Relaxed point defects in LiMo3B8 (C2/m)

Each is one defect in a periodic cell, named by the atoms that it adds and removes. Nearby atoms may have rearranged, and its site needn't be the most stable one. Unless it was free, the lattice is the bulk crystal's, which may come from another functional.

One interstitial H atom (B40HLi5Mo15), relaxed in r2SCAN with the lattice free:
61
Lattice="2.5283 5.223 -5.5214 -3.5547 7.8339 -0.0156 8.1449 -2.6076 5.5742" pbc="T T T"
Li -0.995 13.028 -5.505
B 0.445 9.592 -4.814
B 0.443 11.3 -4.823
Mo 1.886 7.823 -4.176
B 3.356 4.334 -3.462
B 3.368 6.092 -3.463
B -0.206 8.711 -3.483
Mo 1.373 5.235 -2.697
Mo 4.916 7.852 -2.662
Mo 1.351 10.426 -2.69
B 2.78 3.469 -2.031
B 6.325 4.357 -1.998
B -0.79 6.075 -2.038
B 6.331 6.099 -1.996
B 2.786 6.965 -2.034
B 2.785 8.687 -2.028
B -0.781 9.568 -2.042
Mo 0.664 7.831 -1.357
Mo 0.702 2.599 -1.304
Mo 4.196 5.221 -1.325
Mo 4.17 10.426 -1.325
B 2.118 4.343 -0.657
B 2.11 6.085 -0.678
B -1.443 6.955 -0.671
B -1.431 8.69 -0.665
B 2.101 9.579 -0.675
B 5.656 3.493 -0.636
B 5.659 6.969 -0.627
B 5.654 8.717 -0.624
Li 3.556 2.625 0.023
Li 0.018 5.225 0.009
Li 3.58 7.839 0.025
Li 7 5.231 0.189
B 1.434 6.954 0.643
B 4.986 0.879 0.664
B 1.501 1.742 0.724
B 1.486 3.456 0.717
B 5.005 4.38 0.738
B 5.012 6.092 0.744
B 8.572 1.759 0.762
B 8.584 3.46 0.767
Mo 2.869 5.253 1.346
Mo 2.947 0 1.394
Mo 6.412 2.591 1.354
Mo 6.417 7.841 1.371
B 0.79 6.076 2.028
B 7.882 0.87 2.106
B 4.348 1.762 2.051
B 4.365 3.513 2.08
B 0.826 4.324 2.057
B 7.928 4.336 2.099
B 4.328 6.978 2.085
Mo 5.707 -0.009 2.575
Mo 5.925 5.227 2.861
B 7.355 1.733 3.506
B 3.793 4.386 3.529
B 3.786 6.118 3.494
Mo 5.189 2.644 4.21
H 5.853 0.007 4.586
B 6.744 -0.905 4.936
B 6.746 0.911 4.927
